Relaxed structures: Si0.28125Ge0.71875/Si0.5Ge0.5 on Si(001)

Each layer is strained to the substrate's lattice, and an alloy is one quasirandom cell.

A superlattice of the two layers (Ge55Si41), relaxed in r2SCAN:
96
Lattice="7.682 0 0 0 7.682 0 0 0 33.8963" pbc="T T T"
Si 0.006 0.007 0.724
Ge 3.837 0 0.697
Ge 0.003 3.836 0.692
Si 3.838 3.843 0.664
Si 1.901 0.028 2.104
Ge 1.951 3.811 2.11
Ge 5.731 3.85 2.098
Si 5.783 7.673 2.08
Si 1.925 1.893 3.51
Ge 5.757 1.885 3.506
Ge 1.898 5.789 3.514
Ge 5.786 5.798 3.532
Ge 0.028 1.91 4.935
Ge 3.813 1.9 4.944
Si 0.008 5.771 4.946
Ge 3.835 5.777 4.954
Ge 3.838 3.841 6.386
Ge 0.004 3.87 6.356
Ge 0.031 7.651 6.394
Ge 3.809 7.677 6.423
Ge 1.911 3.854 7.836
Ge 5.772 3.852 7.832
Si 1.918 7.666 7.834
Ge 5.762 7.67 7.83
Ge 1.915 1.885 9.237
Ge 5.766 1.914 9.263
Ge 1.92 5.795 9.292
Ge 5.762 5.767 9.319
Ge 0.007 1.876 10.708
Ge 3.833 1.931 10.707
Si 0.01 5.799 10.711
Si 3.83 5.753 10.711
Ge 0.012 3.864 12.074
Si 3.827 3.869 12.083
Si 0.005 7.655 12.14
Ge 3.836 7.652 12.149
Si 1.891 0.007 13.538
Ge 1.941 3.831 13.524
Ge 5.739 3.853 13.485
Si 5.792 7.669 13.514
Si 1.916 1.9 14.908
Ge 5.764 1.902 14.912
Ge 5.792 5.779 14.947
Ge 1.89 5.782 14.964
Ge 0.031 1.942 16.349
Ge 3.808 1.929 16.339
Si 7.675 5.741 16.389
Ge 3.848 5.751 16.378
Ge 3.838 0.008 17.811
Si 3.837 3.832 17.765
Si 0.003 3.857 17.769
Ge 0.002 7.664 17.792
Si 5.757 3.815 19.119
Si 1.925 3.865 19.128
Si 5.762 0.027 19.195
Si 1.92 7.659 19.202
Ge 1.938 1.94 20.545
Si 5.743 1.941 20.535
Si 1.945 5.742 20.538
Ge 5.738 5.743 20.537
Si 3.87 1.953 21.937
Si 3.814 5.731 21.94
Ge 7.648 1.956 21.959
Ge 0.031 5.728 21.953
Ge 3.842 0.002 23.313
Si 3.842 3.841 23.318
Ge -0.001 0 23.382
Si -0.001 3.843 23.382
Ge 1.937 3.811 24.75
Ge 1.941 0.033 24.811
Ge 5.745 3.873 24.751
Ge 5.742 7.651 24.812
Si 1.952 1.943 26.213
Ge 5.732 1.94 26.213
Ge 1.951 5.744 26.212
Si 5.73 5.741 26.213
Ge 0.032 1.954 27.616
Si 3.815 1.958 27.613
Si 3.869 5.726 27.613
Ge 7.651 5.73 27.615
Ge 3.842 0 28.976
Si 3.842 3.843 29.008
Ge 0 0.001 29.051
Si 0 3.842 29.055
Si 5.735 0.029 30.414
Si 5.75 3.814 30.39
Si 1.933 3.871 30.386
Si 1.948 7.654 30.411
Ge 1.958 1.923 31.771
Si 5.726 1.923 31.781
Si 1.954 5.761 31.78
Ge 5.728 5.762 31.78
Si 3.864 1.941 33.196
Ge 7.657 1.889 33.171
Si 3.814 5.742 33.195
Ge 0.031 5.795 33.182
